Relaxed structures from a DFT study of MoCpN adsorbed on Mo(111)

They can include metastable forms and reference structures, such as a clean host or a free molecule. Learned potentials proposed many of the starting structures, and made any amorphous part.

A slab (C5H5Mo85N), relaxed in rev-vdW-DF2 with the first 42 atoms held:
96
Lattice="11.7814 0 0 -5.8907 10.203 0 0 0 27.5" pbc="T T F"
Mo 9.257 0.486 6
Mo 1.683 1.943 6
Mo 5.891 3.401 6
Mo -1.683 4.859 6
Mo 2.525 6.316 6
Mo 6.732 7.774 6
Mo -0.841 9.231 6
Mo 6.732 0.972 6.909
Mo -0.841 2.429 6.909
Mo 3.366 3.887 6.909
Mo 7.574 5.344 6.909
Mo 0 6.802 6.909
Mo 4.208 8.26 6.909
Mo -3.366 9.717 6.909
Mo 0 0 7.818
Mo 4.208 1.458 7.818
Mo 8.415 2.915 7.818
Mo 0.842 4.373 7.818
Mo 5.049 5.83 7.818
Mo -2.525 7.288 7.818
Mo 1.683 8.745 7.818
Mo 9.257 0.486 8.727
Mo 1.683 1.943 8.727
Mo 5.891 3.401 8.727
Mo -1.683 4.859 8.727
Mo 2.525 6.316 8.727
Mo 6.732 7.774 8.727
Mo -0.841 9.231 8.727
Mo 6.732 0.972 9.636
Mo -0.841 2.429 9.636
Mo 3.366 3.887 9.636
Mo 7.574 5.344 9.636
Mo 0 6.802 9.636
Mo 4.208 8.26 9.636
Mo -3.366 9.717 9.636
Mo 0 0 10.545
Mo 4.208 1.458 10.545
Mo 8.415 2.915 10.545
Mo 0.842 4.373 10.545
Mo 5.049 5.83 10.545
Mo -2.525 7.288 10.545
Mo 1.683 8.745 10.545
Mo 9.253 0.484 11.467
Mo 1.696 1.951 11.454
Mo 5.88 3.407 11.475
Mo -1.693 4.861 11.46
Mo 2.524 6.315 11.463
Mo 6.73 7.769 11.461
Mo -0.833 9.227 11.469
Mo 6.723 0.967 12.408
Mo -0.858 2.42 12.383
Mo 3.366 3.888 12.405
Mo 7.566 5.335 12.4
Mo 0.001 6.794 12.405
Mo 4.204 8.255 12.396
Mo -3.353 9.707 12.382
Mo 0.034 0.023 13.252
Mo 4.212 1.462 13.297
Mo 8.376 2.924 13.294
Mo 0.819 4.357 13.255
Mo 5.027 5.83 13.314
Mo -2.516 7.279 13.292
Mo 1.685 8.724 13.311
Mo 1.687 1.946 14.246
Mo 9.234 0.517 14.266
Mo 5.867 3.431 14.318
Mo -1.71 4.849 14.259
Mo 2.496 6.284 14.262
Mo 6.757 7.748 14.251
Mo -0.812 9.22 14.304
Mo 6.715 0.968 15.047
Mo -0.9 2.391 14.986
Mo 4.352 8.428 15.005
Mo -3.349 9.706 14.998
Mo 3.337 3.835 15.093
Mo 7.561 5.344 15.052
Mo -0.056 6.763 15.087
Mo 0.072 0.047 15.746
Mo 4.216 1.42 15.765
Mo 8.372 2.927 15.752
Mo 0.776 4.302 15.77
Mo 4.929 5.829 15.806
Mo -2.552 7.303 15.766
Mo 1.687 8.631 15.794
N 3.269 7.185 16.142
Mo 2.164 5.91 17.103
H -0.467 4.675 18.313
H 1.734 3.095 18.425
C 0.542 4.992 18.582
C 1.696 4.158 18.655
C 0.92 6.305 19.022
C 2.788 4.954 19.134
H 0.257 7.163 19.092
H 3.802 4.601 19.301
C 2.296 6.267 19.398
H 2.877 7.101 19.782

A slab (C5H5Mo85N), relaxed in rev-vdW-DF2 with the first 42 atoms held:
96
Lattice="11.7814 0 0 -5.8907 10.203 0 0 0 27.5" pbc="T T F"
Mo 9.257 0.486 6
Mo 1.683 1.943 6
Mo 5.891 3.401 6
Mo -1.683 4.859 6
Mo 2.525 6.316 6
Mo 6.732 7.774 6
Mo -0.841 9.231 6
Mo 6.732 0.972 6.909
Mo -0.841 2.429 6.909
Mo 3.366 3.887 6.909
Mo 7.574 5.344 6.909
Mo 0 6.802 6.909
Mo 4.208 8.26 6.909
Mo -3.366 9.717 6.909
Mo 0 0 7.818
Mo 4.208 1.458 7.818
Mo 8.415 2.915 7.818
Mo 0.842 4.373 7.818
Mo 5.049 5.83 7.818
Mo -2.525 7.288 7.818
Mo 1.683 8.745 7.818
Mo 9.257 0.486 8.727
Mo 1.683 1.943 8.727
Mo 5.891 3.401 8.727
Mo -1.683 4.859 8.727
Mo 2.525 6.316 8.727
Mo 6.732 7.774 8.727
Mo -0.841 9.231 8.727
Mo 6.732 0.972 9.636
Mo -0.841 2.429 9.636
Mo 3.366 3.887 9.636
Mo 7.574 5.344 9.636
Mo 0 6.802 9.636
Mo 4.208 8.26 9.636
Mo -3.366 9.717 9.636
Mo 0 0 10.545
Mo 4.208 1.458 10.545
Mo 8.415 2.915 10.545
Mo 0.842 4.373 10.545
Mo 5.049 5.83 10.545
Mo -2.525 7.288 10.545
Mo 1.683 8.745 10.545
Mo 9.262 0.487 11.47
Mo 1.685 1.937 11.475
Mo 5.89 3.404 11.468
Mo -1.689 4.86 11.468
Mo 2.53 6.318 11.466
Mo 6.732 7.781 11.462
Mo -0.845 9.234 11.462
Mo 6.729 0.964 12.38
Mo -0.841 2.427 12.383
Mo 3.369 3.881 12.387
Mo 7.576 5.338 12.391
Mo 0.008 6.794 12.378
Mo 4.22 8.253 12.371
Mo -3.38 9.721 12.394
Mo 4.193 1.445 13.301
Mo 8.388 2.918 13.3
Mo 0.84 4.365 13.288
Mo 5.044 5.846 13.302
Mo -2.518 7.302 13.292
Mo 1.706 8.747 13.287
Mo 5.887 10.182 13.311
Mo 9.262 0.479 14.242
Mo 2.54 6.31 14.218
Mo 6.723 7.744 14.178
Mo -0.854 9.212 14.227
Mo 1.663 1.915 14.284
Mo 5.864 3.408 14.258
Mo -1.702 4.829 14.258
Mo 6.719 0.938 15.008
Mo -0.871 2.444 15.016
Mo 3.354 3.883 15.021
Mo 0.079 6.793 14.999
Mo 7.574 5.349 15.084
Mo 4.141 8.245 15.14
Mo -3.351 9.714 15.154
Mo 0.826 4.348 15.733
Mo 11.721 0.077 15.822
Mo 4.234 1.491 15.765
Mo 8.375 2.907 15.757
Mo -2.385 7.194 15.816
Mo 1.606 8.797 15.801
Mo 5.092 5.765 15.907
Mo 6.707 7.918 16.808
N -3.323 8.56 16.915
C 3.455 8.274 17.272
H 2.899 6.115 17.55
C 3.715 6.837 17.509
H 2.503 8.688 17.731
C 4.687 8.961 17.78
H 4.638 10.024 18.061
C 4.951 6.686 18.237
C 5.464 8.009 18.557
H 5.227 5.785 18.788
H 6.106 8.248 19.408

A slab (C5H5Mo85N), relaxed in rev-vdW-DF2 with the first 42 atoms held:
96
Lattice="11.7814 0 0 -5.8907 10.203 0 0 0 27.5" pbc="T T F"
Mo 9.257 0.486 6
Mo 1.683 1.943 6
Mo 5.891 3.401 6
Mo -1.683 4.859 6
Mo 2.525 6.316 6
Mo 6.732 7.774 6
Mo -0.841 9.231 6
Mo 6.732 0.972 6.909
Mo -0.841 2.429 6.909
Mo 3.366 3.887 6.909
Mo 7.574 5.344 6.909
Mo 0 6.802 6.909
Mo 4.208 8.26 6.909
Mo -3.366 9.717 6.909
Mo 0 0 7.818
Mo 4.208 1.458 7.818
Mo 8.415 2.915 7.818
Mo 0.842 4.373 7.818
Mo 5.049 5.83 7.818
Mo -2.525 7.288 7.818
Mo 1.683 8.745 7.818
Mo 9.257 0.486 8.727
Mo 1.683 1.943 8.727
Mo 5.891 3.401 8.727
Mo -1.683 4.859 8.727
Mo 2.525 6.316 8.727
Mo 6.732 7.774 8.727
Mo -0.841 9.231 8.727
Mo 6.732 0.972 9.636
Mo -0.841 2.429 9.636
Mo 3.366 3.887 9.636
Mo 7.574 5.344 9.636
Mo 0 6.802 9.636
Mo 4.208 8.26 9.636
Mo -3.366 9.717 9.636
Mo 0 0 10.545
Mo 4.208 1.458 10.545
Mo 8.415 2.915 10.545
Mo 0.842 4.373 10.545
Mo 5.049 5.83 10.545
Mo -2.525 7.288 10.545
Mo 1.683 8.745 10.545
Mo 9.27 0.494 11.454
Mo 1.672 1.949 11.474
Mo 5.881 3.403 11.46
Mo -1.684 4.857 11.463
Mo 2.523 6.312 11.461
Mo 6.741 7.77 11.469
Mo -0.845 9.229 11.467
Mo 6.716 0.962 12.383
Mo -0.842 2.43 12.406
Mo 3.358 3.877 12.4
Mo 7.575 5.337 12.404
Mo -0.004 6.797 12.395
Mo 4.221 8.25 12.382
Mo -3.375 9.712 12.408
Mo 0.005 0.004 13.297
Mo 4.169 1.466 13.294
Mo 8.393 2.9 13.256
Mo 0.82 4.372 13.314
Mo 5.058 5.822 13.292
Mo -2.523 7.266 13.311
Mo 1.718 8.768 13.252
Mo 9.26 0.488 14.246
Mo 1.659 1.973 14.319
Mo 5.863 3.392 14.259
Mo -1.712 4.828 14.263
Mo 2.55 6.291 14.25
Mo 6.763 7.761 14.305
Mo -0.865 9.262 14.266
Mo 6.674 0.933 14.986
Mo 0.146 6.97 15.004
Mo 4.226 8.248 14.998
Mo -3.383 9.713 15.048
Mo -0.869 2.377 15.093
Mo 3.354 3.886 15.052
Mo 7.518 5.305 15.089
Mo 1.755 8.791 15.746
Mo 4.166 1.47 15.752
Mo 8.348 2.843 15.769
Mo 0.722 4.371 15.804
Mo 5.021 5.846 15.767
Mo -2.52 7.172 15.796
Mo 5.899 10.166 15.765
N -0.939 5.729 16.139
Mo -2.042 4.454 17.102
H 8.889 1.703 18.372
H 7.016 3.659 18.442
C 9.061 2.751 18.621
C 8.073 3.777 18.671
C -1.474 3.319 19.047
H -0.53 2.785 19.128
C 8.706 4.979 19.127
H 8.214 5.936 19.275
C -1.705 4.683 19.394
H -0.96 5.385 19.761

A slab (C5H5Mo85N), relaxed in rev-vdW-DF2 with the first 42 atoms held:
96
Lattice="11.7814 0 0 -5.8907 10.203 0 0 0 27.5" pbc="T T F"
Mo 9.257 0.486 6
Mo 1.683 1.943 6
Mo 5.891 3.401 6
Mo -1.683 4.859 6
Mo 2.525 6.316 6
Mo 6.732 7.774 6
Mo -0.841 9.231 6
Mo 6.732 0.972 6.909
Mo -0.841 2.429 6.909
Mo 3.366 3.887 6.909
Mo 7.574 5.344 6.909
Mo 0 6.802 6.909
Mo 4.208 8.26 6.909
Mo -3.366 9.717 6.909
Mo 0 0 7.818
Mo 4.208 1.458 7.818
Mo 8.415 2.915 7.818
Mo 0.842 4.373 7.818
Mo 5.049 5.83 7.818
Mo -2.525 7.288 7.818
Mo 1.683 8.745 7.818
Mo 9.257 0.486 8.727
Mo 1.683 1.943 8.727
Mo 5.891 3.401 8.727
Mo -1.683 4.859 8.727
Mo 2.525 6.316 8.727
Mo 6.732 7.774 8.727
Mo -0.841 9.231 8.727
Mo 6.732 0.972 9.636
Mo -0.841 2.429 9.636
Mo 3.366 3.887 9.636
Mo 7.574 5.344 9.636
Mo 0 6.802 9.636
Mo 4.208 8.26 9.636
Mo -3.366 9.717 9.636
Mo 0 0 10.545
Mo 4.208 1.458 10.545
Mo 8.415 2.915 10.545
Mo 0.842 4.373 10.545
Mo 5.049 5.83 10.545
Mo -2.525 7.288 10.545
Mo 1.683 8.745 10.545
Mo 9.266 0.482 11.469
Mo 1.679 1.941 11.467
Mo 5.904 3.409 11.454
Mo -1.694 4.865 11.474
Mo 2.515 6.319 11.46
Mo 6.731 7.772 11.464
Mo -0.843 9.227 11.461
Mo 6.745 0.962 12.382
Mo -0.85 2.425 12.408
Mo 3.35 3.877 12.382
Mo 7.574 5.345 12.406
Mo -0.008 6.792 12.4
Mo 4.209 8.252 12.405
Mo -3.37 9.713 12.396
Mo 4.242 1.481 13.252
Mo 8.42 2.919 13.297
Mo 0.803 4.382 13.294
Mo 5.027 5.815 13.256
Mo -2.547 7.287 13.314
Mo 1.692 8.737 13.292
Mo 5.892 10.182 13.311
Mo 5.895 3.404 14.246
Mo 9.287 0.474 14.305
Mo 1.66 1.974 14.266
Mo -1.707 4.889 14.319
Mo 2.497 6.307 14.259
Mo 6.704 7.743 14.263
Mo -0.816 9.206 14.251
Mo 6.75 0.96 14.998
Mo -0.859 2.425 15.048
Mo 3.308 3.849 14.986
Mo -3.22 9.886 15.004
Mo 7.546 5.292 15.093
Mo -0.013 6.802 15.052
Mo 4.152 8.22 15.088
Mo 4.28 1.504 15.746
Mo 8.424 2.878 15.765
Mo 0.799 4.386 15.752
Mo 4.982 5.758 15.769
Mo -2.644 7.287 15.805
Mo 1.656 8.761 15.767
Mo 5.895 10.087 15.795
N -4.305 8.644 16.139
Mo 6.377 7.365 17.102
H 5.819 4.566 18.416
H 3.718 6.279 18.383
C 4.75 6.53 18.629
C 5.853 5.629 18.652
C 7.006 6.353 19.102
C 5.219 7.813 19.068
H 8.002 5.938 19.232
H 4.612 8.709 19.169
C 6.602 7.689 19.395
H -4.536 8.485 19.765
